Relaxed surfaces of K13Sc24S40 (Cm)

Miller indices refer to the conventional cell with roughly a = 13.0 Å, b = 7.5 Å, c = 33.9 Å, beta = 93.7°. A slab's termination, or an adsorbate's site, needn't be the most stable one. Unless it was free, the lattice is the bulk crystal's, which may come from another functional.

A (11-3) slab (52 K, 160 S and 96 Sc atoms), relaxed in r2SCAN+rVV10 with the first 106 atoms held:
308
Lattice="15.0435 0 0 1.808 38.6717 0 0 0 27.0263" pbc="T T F"
S 3.711 20.527 11.483
S 7.472 20.524 11.466
S 11.233 20.527 11.483
S 14.994 20.524 11.466
K 1.829 18.049 11.573
K 5.595 18.047 11.575
K 9.35 18.049 11.573
K 13.116 18.047 11.575
S 3.71 15.59 11.669
S 7.475 15.589 11.67
S 11.232 15.59 11.669
S 14.996 15.589 11.67
Sc 1.814 22.279 11.741
Sc 5.603 22.278 11.741
Sc 9.336 22.279 11.741
Sc 13.125 22.278 11.741
S 3.705 24.087 12.005
S 7.466 24.104 12.038
S 11.227 24.087 12.005
S 14.987 24.104 12.038
Sc 1.823 25.901 12.256
Sc 5.582 25.901 12.256
Sc 9.345 25.901 12.256
Sc 13.104 25.901 12.256
S 3.701 27.701 12.471
S 7.461 27.716 12.508
S 11.223 27.701 12.471
S 14.982 27.716 12.508
Sc 1.83 29.525 12.772
Sc 5.564 29.527 12.769
Sc 9.352 29.525 12.772
Sc 13.086 29.527 12.769
S 3.703 36.189 12.778
S 11.224 36.189 12.778
K 5.566 33.743 12.942
K 13.088 33.743 12.942
K 1.82 33.754 12.926
K 9.342 33.754 12.926
S 7.444 36.16 12.865
S 14.965 36.16 12.865
S 3.693 31.273 13.05
S 7.456 31.276 13.024
S 11.215 31.273 13.05
S 14.978 31.276 13.024
Sc 5.553 37.967 13.116
Sc 13.075 37.967 13.116
Sc 1.827 37.938 13.155
Sc 9.349 37.938 13.155
S 5.689 1.038 13.263
S 13.211 1.038 13.263
S 1.843 0.934 13.45
S 9.364 0.934 13.45
K 3.736 3.115 13.513
K 11.258 3.115 13.513
S 5.629 5.294 13.577
S 13.151 5.294 13.577
S 1.782 5.189 13.765
S 9.304 5.189 13.765
Sc 3.728 6.934 13.909
Sc 11.249 6.934 13.909
Sc 7.452 6.964 13.871
Sc 14.974 6.964 13.871
S 1.824 13.621 13.985
S 5.587 13.627 13.977
S 9.346 13.621 13.985
S 13.108 13.627 13.977
K 3.71 11.164 14.079
K 7.463 11.154 14.094
K 11.232 11.164 14.079
K 14.985 11.154 14.094
S 1.836 8.737 14.163
S 5.577 8.711 14.249
S 9.358 8.737 14.163
S 13.099 8.711 14.249
Sc 3.702 15.383 14.261
Sc 7.464 15.384 14.26
Sc 11.224 15.383 14.261
Sc 14.986 15.384 14.26
S 1.833 22.076 14.328
S 5.566 22.077 14.328
S 9.355 22.076 14.328
S 13.087 22.077 14.328
K 3.7 19.601 14.444
K 7.46 19.608 14.437
K 11.222 19.601 14.444
K 14.981 19.608 14.437
S 1.819 17.153 14.535
S 5.58 17.151 14.539
S 9.341 17.153 14.535
S 13.102 17.151 14.539
Sc 3.696 23.851 14.629
Sc 11.218 23.851 14.629
Sc 7.458 23.773 14.654
Sc 14.98 23.773 14.654
S 1.784 25.64 14.856
S 5.606 25.638 14.855
S 9.305 25.64 14.856
S 13.127 25.638 14.855
Sc 7.451 27.463 15.125
Sc 14.973 27.463 15.125
S 1.773 29.291 15.391
S 5.6 29.29 15.389
S 9.295 29.291 15.391
S 13.122 29.29 15.389
Sc 7.446 31.161 15.589
Sc 14.968 31.161 15.589
S 1.838 2.519 7.215
S 9.39 2.39 7.344
K 2.132 38.644 7.332
K 3.75 7.942 8.011
K 7.491 7.934 7.988
K 11.252 7.939 8.018
K 15.012 7.957 7.978
S 5.627 1.957 8.171
S 13.201 1.971 8.157
S 1.841 10.525 8.153
S 5.602 10.51 8.189
S 9.361 10.522 8.158
S 13.121 10.512 8.186
Sc 3.744 3.682 8.275
Sc 11.205 3.667 8.267
S 5.637 5.446 8.307
S 13.148 5.468 8.308
Sc 7.566 3.632 8.359
Sc 15.07 3.747 8.369
K 3.713 16.461 8.413
K 7.474 16.455 8.407
K 11.235 16.461 8.413
K 14.996 16.455 8.407
S 1.805 19.062 8.519
S 5.615 19.061 8.519
S 9.327 19.062 8.519
S 13.137 19.061 8.52
S 9.379 5.519 8.571
S 1.87 5.554 8.583
Sc 3.72 12.118 8.72
Sc 7.479 12.116 8.725
Sc 11.238 12.118 8.72
Sc 15.001 12.116 8.724
S 1.835 13.938 8.774
S 5.597 13.936 8.766
S 9.357 13.938 8.773
S 13.119 13.936 8.766
Sc 3.71 20.638 9.034
Sc 11.232 20.638 9.034
Sc 7.471 20.698 9.02
Sc 14.992 20.698 9.019
S 1.91 22.533 9.12
S 5.506 22.534 9.12
S 9.432 22.533 9.12
S 13.028 22.534 9.12
Sc 3.705 24.362 9.573
Sc 11.227 24.362 9.573
S 1.893 26.233 9.631
S 5.512 26.234 9.631
S 9.415 26.233 9.631
S 13.034 26.234 9.631
K 3.697 32.196 9.84
K 7.468 32.218 9.771
K 11.221 32.202 9.837
K 14.982 32.226 9.771
S 1.846 34.82 9.766
S 5.566 34.758 9.847
S 13.075 34.78 9.845
S 9.367 34.777 9.853
Sc 3.701 28.012 10.033
Sc 11.223 28.012 10.033
Sc 7.462 27.908 10.078
Sc 14.984 27.908 10.078
S 1.795 29.7 10.097
S 5.605 29.699 10.096
S 9.318 29.698 10.098
S 13.127 29.7 10.097
Sc 11.211 36.416 10.34
Sc 7.47 36.342 10.412
Sc 14.957 36.335 10.424
Sc 3.741 36.376 10.371
S 5.649 38.211 10.497
S 9.259 38.213 10.522
S 13.196 38.229 10.507
S 16.788 38.216 10.477
Sc 5.691 1.475 10.578
Sc 13.197 1.497 10.6
S 3.801 3.484 10.725
S 11.342 3.475 10.725
S 7.444 3.466 10.872
S 14.969 3.485 10.862
Sc 5.628 5.366 11.014
Sc 13.141 5.38 11.017
Sc 1.838 5.304 11.055
Sc 9.341 5.287 11.052
K 1.85 9.524 11.11
K 9.366 9.523 11.117
K 13.11 9.515 11.147
K 5.596 9.513 11.154
S 3.716 12.037 11.192
S 7.475 12.034 11.197
S 11.238 12.037 11.192
S 14.996 12.032 11.197
S 3.696 7.077 11.295
S 7.515 7.095 11.26
S 11.212 7.072 11.293
S 15.034 7.106 11.28
Sc 1.832 13.844 11.378
Sc 5.594 13.847 11.377
Sc 9.353 13.844 11.38
Sc 13.115 13.847 11.375
Sc 3.686 31.029 15.611
Sc 11.208 31.029 15.61
S 1.768 37.773 15.746
S 5.589 37.806 15.734
S 13.104 37.801 15.731
S 1.824 32.874 15.846
S 9.345 32.871 15.848
S 9.287 37.785 15.767
S 5.545 32.869 15.852
S 13.066 32.869 15.852
K 3.691 35.369 15.888
K 7.437 35.353 15.925
K 11.205 35.372 15.88
K 14.953 35.351 15.932
Sc 1.853 0.832 16.007
Sc 9.366 0.845 16.009
Sc 5.651 0.924 15.975
Sc 13.155 0.907 15.972
S 7.549 2.742 16.162
S 15.067 2.722 16.173
S 3.653 2.731 16.305
S 11.195 2.72 16.304
Sc 1.797 4.731 16.43
Sc 9.299 4.754 16.454
S 3.603 6.671 16.523
S 7.545 6.689 16.51
S 11.15 6.691 16.536
S 15.06 6.684 16.554
Sc 1.845 8.573 16.606
Sc 9.332 8.567 16.617
Sc 5.59 8.498 16.688
Sc 13.059 8.538 16.658
S 3.7 15.254 16.907
S 7.462 15.256 16.908
S 11.222 15.255 16.907
S 14.985 15.253 16.908
Sc 1.82 17.062 16.992
Sc 5.581 17.061 16.994
Sc 9.34 17.062 16.992
Sc 13.102 17.061 16.994
S 3.726 10.132 17.177
S 7.435 10.136 17.167
S 11.235 10.156 17.174
K 1.821 12.738 17.239
K 5.582 12.744 17.237
K 9.335 12.746 17.238
K 13.105 12.751 17.235
S 14.955 10.093 17.252
S 3.694 23.714 17.291
S 7.455 23.726 17.305
S 11.216 23.714 17.291
S 14.977 23.726 17.305
Sc 1.837 25.459 17.286
Sc 5.549 25.459 17.286
Sc 9.359 25.459 17.286
Sc 13.07 25.459 17.286
S 3.699 18.682 17.499
S 7.46 18.684 17.494
S 11.222 18.682 17.499
S 14.982 18.683 17.495
K 1.818 21.211 17.584
K 5.576 21.212 17.584
K 9.34 21.212 17.584
K 13.098 21.212 17.584
S 7.451 27.184 17.82
S 14.973 27.184 17.82
Sc 1.832 28.981 17.804
Sc 5.544 28.981 17.803
Sc 9.354 28.981 17.804
Sc 13.066 28.981 17.803
S 3.69 27.17 18.031
S 11.212 27.17 18.03
S 3.685 30.768 18.311
S 7.447 30.756 18.266
S 11.207 30.767 18.311
S 14.969 30.756 18.266
Sc 1.812 32.681 18.3
Sc 5.553 32.68 18.305
Sc 9.334 32.683 18.301
Sc 13.073 32.68 18.305
S 13.125 0.629 18.445
S 5.614 0.666 18.457
S 1.846 0.716 18.721
S 9.357 0.739 18.721
Sc 14.97 2.443 18.662
Sc 7.43 2.56 18.672
Sc 3.786 2.525 18.762
Sc 11.249 2.508 18.753
S 1.791 4.223 18.871
S 9.368 4.237 18.858
S 7.442 34.238 18.89
S 14.962 34.235 18.894
S 3.682 34.268 18.855
S 11.201 34.27 18.852
K 1.788 36.886 19.025
K 5.551 36.906 18.987
K 9.308 36.912 19.017
K 13.051 36.903 18.992
S 5.603 3.793 19.691
K 14.65 6.22 19.679
S 13.156 3.663 19.818

A (203) slab (26 K, 80 S and 48 Sc atoms), relaxed in r2SCAN+rVV10 with the first 77 atoms held:
154
Lattice="7.5461 0 0 -3.773 40.3002 0 0 0 24.5979" pbc="T T F"
S 3.773 29.441 10.423
S 3.773 5.271 10.531
S 0 29.397 10.545
S 0 5.266 10.56
Sc 1.899 7.03 10.684
Sc 5.647 7.03 10.684
Sc -1.888 31.217 10.678
Sc 1.888 31.217 10.678
S 0 33.024 10.682
S 0 37.214 10.685
K 1.901 2.804 10.825
K 5.645 2.804 10.825
S 0 8.853 10.815
S 3.773 8.868 10.848
S 0 20.983 10.771
S 3.773 20.984 10.768
K -1.898 26.994 10.786
K 1.898 26.994 10.786
Sc 1.888 10.678 10.935
Sc 5.658 10.678 10.935
Sc -1.885 22.765 10.918
Sc 1.885 22.765 10.918
S 3.773 32.892 10.919
S 3.773 37.083 10.922
Sc -1.886 38.887 10.928
Sc 1.886 38.887 10.928
S 0 12.483 11.026
K 1.885 18.543 11.045
K 5.661 18.543 11.045
S 0 0.411 11.058
S 3.773 12.501 11.054
S 0 24.543 11.062
S 3.773 24.534 11.074
S 3.773 0.365 11.181
Sc 1.872 14.321 11.187
Sc 5.674 14.321 11.187
S 0 16.088 11.334
S 3.773 16.083 11.318
S 1.867 7.006 13.273
S 5.679 7.006 13.273
S -1.823 31.21 13.264
S 1.823 31.21 13.264
Sc 0 33.019 13.325
Sc 0 8.796 13.444
Sc 3.773 32.909 13.409
Sc 3.773 8.713 13.48
S 1.922 10.59 13.544
S 5.625 10.59 13.544
S -1.885 22.737 13.512
S 1.885 22.737 13.512
K 0 28.733 13.539
K 3.773 28.768 13.499
S -2.03 34.787 13.549
S 2.03 34.787 13.549
K 0 36.804 13.544
Sc 3.773 36.799 13.548
S -2.029 38.822 13.538
S 2.029 38.822 13.538
K 0 4.523 13.601
K 3.773 4.566 13.551
Sc 0 0.398 13.68
Sc 3.773 12.428 13.675
Sc 0 24.52 13.657
Sc 3.773 24.516 13.661
Sc 3.773 0.284 13.767
S 1.95 2.099 13.824
S 5.596 2.099 13.824
S 1.919 14.264 13.811
S 5.627 14.264 13.811
K 0 20.305 13.784
K 3.773 20.299 13.79
S -1.891 26.294 13.811
S 1.891 26.294 13.811
Sc 0 16.06 13.908
Sc 3.773 16.137 13.879
S 1.872 17.848 14.08
S 5.674 17.848 14.08
K 3.773 33.265 6.789
S -1.905 27.788 7.624
S 1.905 27.788 7.624
S 1.915 3.585 7.698
S 5.631 3.585 7.698
K 0 0.969 7.819
K 0 25.164 7.772
K 3.773 25.158 7.773
K 3.773 0.937 7.883
S 1.886 19.257 7.925
S 5.66 19.257 7.925
S -1.757 35.204 7.881
S 1.757 35.204 7.881
K 3.773 16.745 8.001
Sc 3.773 29.406 8.009
S -1.757 31.304 7.979
S 1.757 31.304 7.979
Sc 0 5.185 8.111
Sc 3.773 5.246 8.08
S 1.797 7.089 8.051
S 5.749 7.089 8.051
K 0 16.737 8.064
Sc 0 29.38 8.085
S -1.971 38.678 8.228
S 1.971 38.678 8.228
S 1.812 10.808 8.293
S 5.734 10.808 8.293
Sc 0 20.901 8.316
Sc 3.773 20.901 8.315
S -1.886 22.71 8.267
S 1.886 22.71 8.267
Sc 0 33.394 8.307
Sc 0 37.033 8.322
Sc 0 8.941 8.367
S 1.91 14.286 8.509
S 5.636 14.286 8.509
Sc 3.773 36.86 8.506
Sc 3.773 12.502 8.619
Sc 0 12.608 8.57
S 0 32.905 15.824
Sc 1.862 10.569 15.982
Sc 5.684 10.569 15.982
Sc -1.881 34.758 16.04
Sc 1.881 34.758 16.04
S 3.773 36.475 15.994
S 0 8.844 16.094
S 3.773 8.857 16.113
S 3.773 32.952 16.143
S 3.773 0.409 16.241
S 0 0.451 16.196
Sc 1.86 14.128 16.243
Sc 5.686 14.128 16.243
Sc 1.887 2.15 16.291
Sc 5.66 2.15 16.291
S 0 24.554 16.293
S 3.773 24.556 16.305
Sc -1.888 26.374 16.269
Sc 1.888 26.374 16.269
S 3.773 12.338 16.384
Sc 1.879 17.849 16.526
Sc 5.667 17.849 16.526
S 0 12.339 16.585
S 0 15.941 16.633
S 3.773 15.923 16.594
S 3.773 28.017 16.623
K -1.876 30.564 16.624
K 1.876 30.564 16.624
S 0 3.874 16.653
S 3.773 3.871 16.654
K 1.887 6.294 16.685
K 5.659 6.294 16.685
S 0 28.002 16.663
S 0 36.138 16.706
K -1.887 22.094 16.824
K 1.887 22.094 16.824
S 0 19.476 16.92
S 3.773 19.459 16.933

A (001) slab (13 K, 40 S and 24 Sc atoms), relaxed in r2SCAN+rVV10 with the first 57 atoms held:
77
Lattice="7.5218 0 0 -3.7366 6.528 0 0 0 49.5692" pbc="T T F"
S 5.628 1.098 12.669
S 1.953 1.213 12.85
S 3.702 4.231 12.85
S 0.11 4.298 12.907
K -0.001 0 14.554
Sc 1.892 3.264 14.559
S 3.674 2.231 16.198
S 0.082 2.299 16.256
S 1.831 5.315 16.256
S -1.844 5.43 16.438
Sc 5.598 1.115 17.625
Sc 1.882 1.088 17.719
Sc 3.776 4.354 17.719
Sc -0.021 4.373 17.763
S 7.446 0.044 19.079
S 3.797 0.053 19.117
S 5.626 3.206 19.117
S 1.885 3.268 19.181
K -0.01 2.173 21.336
K -1.883 5.453 21.302
K 1.894 5.457 21.336
K 3.759 2.182 21.352
S 1.873 1.09 23.555
S 5.635 1.094 23.564
S 0.002 4.36 23.55
S 3.77 4.361 23.555
Sc 3.751 0.005 24.971
Sc 7.513 0.005 24.972
Sc 1.883 3.27 24.966
Sc 5.644 3.271 24.971
S 0.001 2.182 26.391
S 3.759 2.182 26.392
S -1.869 5.445 26.394
S 1.892 5.443 26.391
K 1.877 1.09 28.597
K 5.643 1.089 28.595
K 0.012 4.354 28.587
K 3.772 4.357 28.597
S -0.001 0.001 30.822
S -1.855 3.273 30.817
S 1.878 3.273 30.817
S 0.023 6.512 30.817
Sc 0.008 2.159 32.232
Sc 3.77 2.175 32.151
Sc -1.874 5.448 32.232
Sc 1.915 5.448 32.232
S 1.918 1.106 33.693
S 5.617 1.104 33.694
S 3.778 4.314 33.693
S 0.017 4.351 33.694
Sc -1.865 3.263 35.167
Sc 1.894 3.263 35.167
Sc 0.027 6.525 35.167
S 0.013 2.213 36.645
S 3.773 2.174 36.64
S -1.825 5.419 36.645
S 1.871 5.417 36.645
K 1.867 1.064 8.052
K 3.789 4.379 8.052
S 1.879 3.272 9.92
S -1.824 3.32 9.988
S -3.676 6.493 10.049
S -0.003 6.462 9.988
Sc 3.819 2.147 11.326
Sc -0.01 2.185 11.383
Sc 1.884 5.452 11.383
Sc -1.795 5.402 11.463
Sc 1.857 1.087 38.136
Sc 5.678 1.069 38.132
Sc 3.765 4.377 38.136
Sc 0.038 4.339 38.22
S 3.771 0.012 39.516
S 7.517 0.003 39.508
S 5.648 3.249 39.516
S 1.912 3.253 39.516
K 3.789 2.164 41.595
K -1.864 5.442 41.574

A (11-3) slab (26 K, 80 S and 48 Sc atoms), relaxed in r2SCAN+rVV10 with the first 55 atoms held:
154
Lattice="7.5218 0 0 1.808 38.6717 0 0 0 26.9636" pbc="T T F"
Sc 1.834 13.817 11.396
Sc 5.596 13.821 11.392
S 3.711 20.527 11.483
S 7.472 20.524 11.466
K 1.829 18.049 11.573
K 5.595 18.047 11.575
S 3.71 15.59 11.669
S 7.475 15.589 11.67
Sc 1.814 22.279 11.741
Sc 5.603 22.278 11.741
S 3.705 24.087 12.005
S 7.466 24.104 12.038
Sc 1.823 25.901 12.256
Sc 5.582 25.901 12.256
S 3.701 27.701 12.471
S 7.461 27.716 12.508
Sc 1.83 29.525 12.772
Sc 5.564 29.527 12.769
S 3.703 36.189 12.778
K 5.566 33.743 12.942
K 1.82 33.754 12.926
S 7.444 36.16 12.865
S 3.693 31.273 13.05
S 7.456 31.276 13.024
Sc 5.553 37.967 13.116
Sc 1.827 37.938 13.155
S 5.689 1.038 13.263
S 1.843 0.934 13.45
K 3.736 3.115 13.513
S 5.629 5.294 13.577
S 1.782 5.189 13.765
Sc 3.728 6.934 13.909
Sc 7.452 6.964 13.871
S 1.824 13.621 13.985
S 5.587 13.627 13.977
K 3.71 11.164 14.079
K 7.463 11.154 14.094
S 1.836 8.737 14.163
S 5.577 8.711 14.249
Sc 3.702 15.383 14.261
Sc 7.464 15.384 14.26
S 1.833 22.076 14.328
S 5.566 22.077 14.328
K 3.7 19.601 14.444
K 7.46 19.608 14.437
S 1.819 17.153 14.535
S 5.58 17.151 14.539
Sc 3.696 23.851 14.629
Sc 7.458 23.773 14.654
S 1.784 25.64 14.856
S 5.606 25.638 14.855
Sc 7.451 27.463 15.125
S 1.773 29.291 15.391
S 5.6 29.29 15.389
Sc 7.446 31.161 15.589
S 1.844 2.48 7.22
K 2.113 38.627 7.366
K 3.738 7.948 8.027
K 7.491 7.95 7.998
S 5.658 1.96 8.15
S 1.841 10.51 8.158
S 5.601 10.497 8.191
Sc 3.715 3.691 8.274
S 5.624 5.447 8.285
Sc 7.548 3.73 8.371
K 3.713 16.447 8.434
K 7.475 16.442 8.429
S 1.805 19.06 8.519
S 5.615 19.059 8.52
S 1.869 5.525 8.582
Sc 3.719 12.109 8.723
Sc 7.48 12.107 8.727
S 1.836 13.922 8.779
S 5.598 13.921 8.771
Sc 3.71 20.635 9.033
Sc 7.471 20.695 9.019
S 1.91 22.531 9.119
S 5.506 22.532 9.119
Sc 3.705 24.357 9.573
S 1.894 26.231 9.629
S 5.512 26.232 9.629
K 7.47 32.203 9.793
S 1.851 34.814 9.751
S 5.566 34.752 9.834
K 3.697 32.18 9.86
Sc 3.702 28.008 10.033
Sc 7.462 27.902 10.078
S 1.796 29.695 10.093
S 5.606 29.697 10.092
Sc 7.448 36.325 10.428
Sc 3.734 36.375 10.375
S 5.661 38.205 10.472
S 9.263 38.208 10.468
Sc 5.676 1.494 10.622
S 3.812 3.459 10.714
S 7.444 3.464 10.855
Sc 5.621 5.372 11.046
Sc 1.824 5.301 11.092
K 1.847 9.515 11.128
S 7.51 7.089 11.247
K 5.591 9.506 11.167
S 3.717 12.021 11.194
S 7.475 12.018 11.199
S 3.694 7.063 11.274
Sc 3.686 31.028 15.613
S 5.586 37.797 15.715
S 9.285 37.773 15.737
S 1.824 32.873 15.847
S 5.545 32.87 15.853
K 3.687 35.379 15.901
K 7.432 35.359 15.945
Sc 1.844 0.845 16.04
Sc 5.637 0.929 16.014
S 7.544 2.725 16.158
S 3.664 2.71 16.296
Sc 1.779 4.753 16.474
S 3.616 6.669 16.5
S 7.539 6.683 16.491
Sc 1.823 8.557 16.622
Sc 5.581 8.496 16.694
S 3.7 15.249 16.902
S 7.463 15.25 16.903
Sc 1.819 17.055 16.992
Sc 5.581 17.054 16.994
S 3.726 10.129 17.161
S 7.439 10.129 17.158
K 1.822 12.717 17.268
K 5.582 12.724 17.266
S 3.694 23.712 17.289
S 7.455 23.724 17.304
Sc 1.837 25.456 17.286
Sc 5.548 25.456 17.286
S 3.7 18.678 17.497
S 7.461 18.681 17.492
K 1.818 21.203 17.594
K 5.576 21.203 17.594
S 7.451 27.182 17.82
Sc 1.833 28.98 17.804
Sc 5.543 28.98 17.802
S 3.69 27.169 18.022
S 3.685 30.766 18.312
S 7.447 30.754 18.263
Sc 1.812 32.685 18.303
Sc 5.552 32.683 18.308
S 5.611 0.646 18.463
S 1.833 0.726 18.705
Sc 7.428 2.551 18.677
Sc 3.757 2.543 18.763
S 1.822 4.236 18.856
S 7.441 34.232 18.896
S 3.681 34.266 18.856
K 1.786 36.922 19.04
K 5.535 36.931 19.006
S 5.607 3.77 19.696

A (205) slab (39 K, 120 S and 72 Sc atoms), relaxed in r2SCAN+rVV10 with the first 77 atoms held:
231
Lattice="7.5461 0 0 -3.773 48.5605 0 0 0 28.6351" pbc="T T F"
S 0 13.933 12.346
S 3.773 13.925 12.331
S 3.773 34.936 12.437
S -1.891 24.435 12.454
S 1.891 24.435 12.454
Sc 1.872 12.179 12.601
Sc 5.674 12.179 12.601
K 0 47.089 12.615
K 3.773 47.119 12.557
Sc 0 22.673 12.704
Sc 3.773 22.669 12.709
S 0 34.86 12.697
Sc -1.885 33.174 12.84
Sc 1.885 33.174 12.84
S 0 10.352 12.86
S 3.773 10.376 12.883
S 1.885 20.903 12.966
S 5.661 20.903 12.966
S 0 31.386 12.993
S 3.773 31.371 13.122
Sc 1.888 8.573 13.179
Sc 5.658 8.573 13.179
S -1.95 44.778 13.38
S 1.95 44.778 13.38
S 0 6.768 13.474
S 3.773 6.791 13.503
Sc 0 43.088 13.624
Sc 3.773 42.998 13.734
Sc 1.899 4.963 13.758
Sc 5.647 4.963 13.758
K 0 18.595 13.78
K 3.773 18.59 13.787
K -1.875 29.085 13.9
K 1.875 29.085 13.9
S -1.744 41.229 13.909
S 1.744 41.229 13.909
S 0 3.216 14.036
S 3.773 3.215 14.006
Sc 0 39.26 14.375
K 3.773 39.264 14.371
S 1.872 16.269 14.623
S 5.674 16.269 14.623
S 0 26.754 14.735
S 3.773 26.759 14.722
K 1.901 0.878 14.85
K 5.645 0.878 14.85
Sc 3.773 14.556 14.814
S -1.743 37.301 14.831
S 1.743 37.301 14.831
Sc 0 14.487 14.86
Sc -1.888 24.995 14.983
Sc 1.888 24.995 14.983
Sc 3.773 35.527 15.012
Sc 0 35.439 15.119
S 1.919 12.716 15.17
S 5.627 12.716 15.17
S 0 23.226 15.24
S 3.773 23.225 15.243
S -1.95 33.751 15.361
S 1.95 33.751 15.361
Sc 3.773 10.897 15.453
S 3.773 47.16 15.617
S 1.922 9.077 15.74
S 5.625 9.077 15.74
S 0 47.143 15.748
Sc -1.886 45.354 15.903
Sc 1.886 45.354 15.903
Sc 0 7.307 16.048
S 0 43.669 16.044
Sc 3.773 7.233 16.102
K 1.888 20.911 16.061
K 5.658 20.911 16.061
K 0 31.425 16.142
K 3.773 31.401 16.189
S 1.867 5.524 16.286
S 5.679 5.524 16.286
S 3.773 43.594 16.304
S 0 9.182 7.782
S 3.773 9.198 7.815
S 1.887 19.676 7.946
S 5.659 19.676 7.946
K 0 41.734 7.852
K 3.773 41.704 7.993
S 3.773 5.7 8.08
S 3.773 30.181 8.062
S 0 30.254 8.062
K 0 33.806 8.148
S 0 5.748 8.259
Sc 1.898 7.583 8.266
Sc 5.648 7.583 8.266
S 1.888 16.236 8.289
S 5.658 16.236 8.289
S 0 26.775 8.344
Sc 0 17.998 8.368
Sc 3.773 17.999 8.37
S 3.773 26.749 8.401
Sc -1.897 28.469 8.447
Sc 1.897 28.469 8.447
K 3.773 13.827 8.538
K 0 13.847 8.604
K 1.886 24.165 8.705
K 5.66 24.165 8.705
Sc 1.9 4.061 8.832
Sc 5.646 4.061 8.832
S -1.808 39.622 8.845
S 1.808 39.622 8.845
S 0 2.225 8.901
S 3.773 2.199 8.863
S -1.982 36.219 9.224
S 1.982 36.219 9.224
S 3.773 47.273 9.339
Sc 1.896 0.382 9.427
Sc 5.65 0.382 9.427
Sc 3.773 38.03 9.374
S 0 47.252 9.39
Sc 0 37.867 9.591
S 1.906 11.652 10.07
S 5.64 11.652 10.07
Sc 3.773 34.552 10.058
Sc 3.773 9.936 10.216
Sc 0 9.999 10.177
S 0 22.154 10.2
S 3.773 22.152 10.202
K -1.898 44.84 10.212
K 1.898 44.84 10.212
Sc 1.887 20.383 10.347
Sc 5.659 20.383 10.347
S -1.99 32.694 10.27
S 1.99 32.694 10.27
Sc 0 30.807 10.464
Sc 3.773 30.8 10.477
S 1.846 8.111 10.672
S 5.7 8.111 10.672
S 0 18.591 10.783
S 3.773 18.592 10.787
Sc 0 6.238 10.906
S -1.868 29.085 10.876
S 1.868 29.085 10.876
S 0 42.401 10.909
S 3.773 42.402 11.063
S 1.88 4.501 11.241
S 5.666 4.501 11.241
Sc -1.883 40.621 11.344
Sc 1.883 40.621 11.344
K 1.887 16.204 11.362
K 5.659 16.204 11.362
K 0 26.606 11.447
Sc 3.773 2.739 11.509
K 3.773 26.628 11.482
Sc 0 2.678 11.563
S 3.773 38.91 11.602
S 1.901 0.928 11.81
S 5.645 0.928 11.81
S 0 38.855 11.85
S 0 18.525 16.818
S 3.773 18.517 16.87
S -1.882 29.076 16.936
S 1.882 29.076 16.936
S 0 39.717 16.884
Sc 1.893 16.755 17.131
Sc 5.653 16.755 17.131
S 3.773 39.67 17.134
K 0 3.282 17.231
K 3.773 3.303 17.236
Sc 3.773 27.291 17.248
Sc 0 27.288 17.253
S 0 14.963 17.384
S 3.773 14.952 17.415
Sc -1.883 37.952 17.385
Sc 1.883 37.952 17.385
Sc 1.892 13.185 17.715
Sc 5.654 13.185 17.715
S -1.887 25.565 17.651
S 1.887 25.565 17.651
S 3.773 36.186 17.662
S 0 36.192 17.824
S 1.906 0.873 17.865
S 5.64 0.873 17.865
S 0 11.351 17.949
S 3.773 11.354 17.958
Sc 0 47.694 18.27
Sc 3.773 47.71 18.251
Sc 1.885 9.52 18.391
Sc 5.661 9.52 18.391
K 0 23.108 18.364
K 3.773 23.116 18.364
K -1.898 33.83 18.488
K 1.898 33.83 18.488
S -1.986 45.841 18.475
S 1.986 45.841 18.475
S 0 7.813 18.553
S 3.773 7.812 18.581
Sc 3.773 43.967 18.687
Sc 0 19.099 19.205
Sc 0 40.673 19.155
Sc 3.773 19.05 19.261
S 1.911 20.767 19.299
S 5.635 20.767 19.299
Sc -1.885 29.825 19.28
Sc 1.885 29.825 19.28
S 0 31.514 19.297
S 3.773 31.508 19.344
Sc 3.773 40.514 19.371
S -1.981 42.329 19.527
S 1.981 42.329 19.527
S 1.795 17.284 19.702
S 5.751 17.284 19.702
Sc 0 15.37 19.813
S 0 28.129 19.843
S 3.773 28.122 19.83
S -1.81 38.927 19.896
S 1.81 38.927 19.896
K 1.886 5.682 20.001
K 5.66 5.682 20.001
Sc 1.878 1.474 20.284
Sc 5.668 1.474 20.284
S 0 3.213 20.326
S 1.801 13.61 20.304
S 5.745 13.61 20.304
S 3.773 3.193 20.365
Sc 0 11.744 20.42
Sc 3.773 11.862 20.368
K 0 44.692 20.581
K -1.887 26.032 20.733
K 1.887 26.032 20.733
K 3.773 36.838 20.743
S 0 48.279 20.684
S 3.773 48.347 20.679
S 1.918 10.177 20.826
S 5.628 10.177 20.826
K 0 36.811 20.886
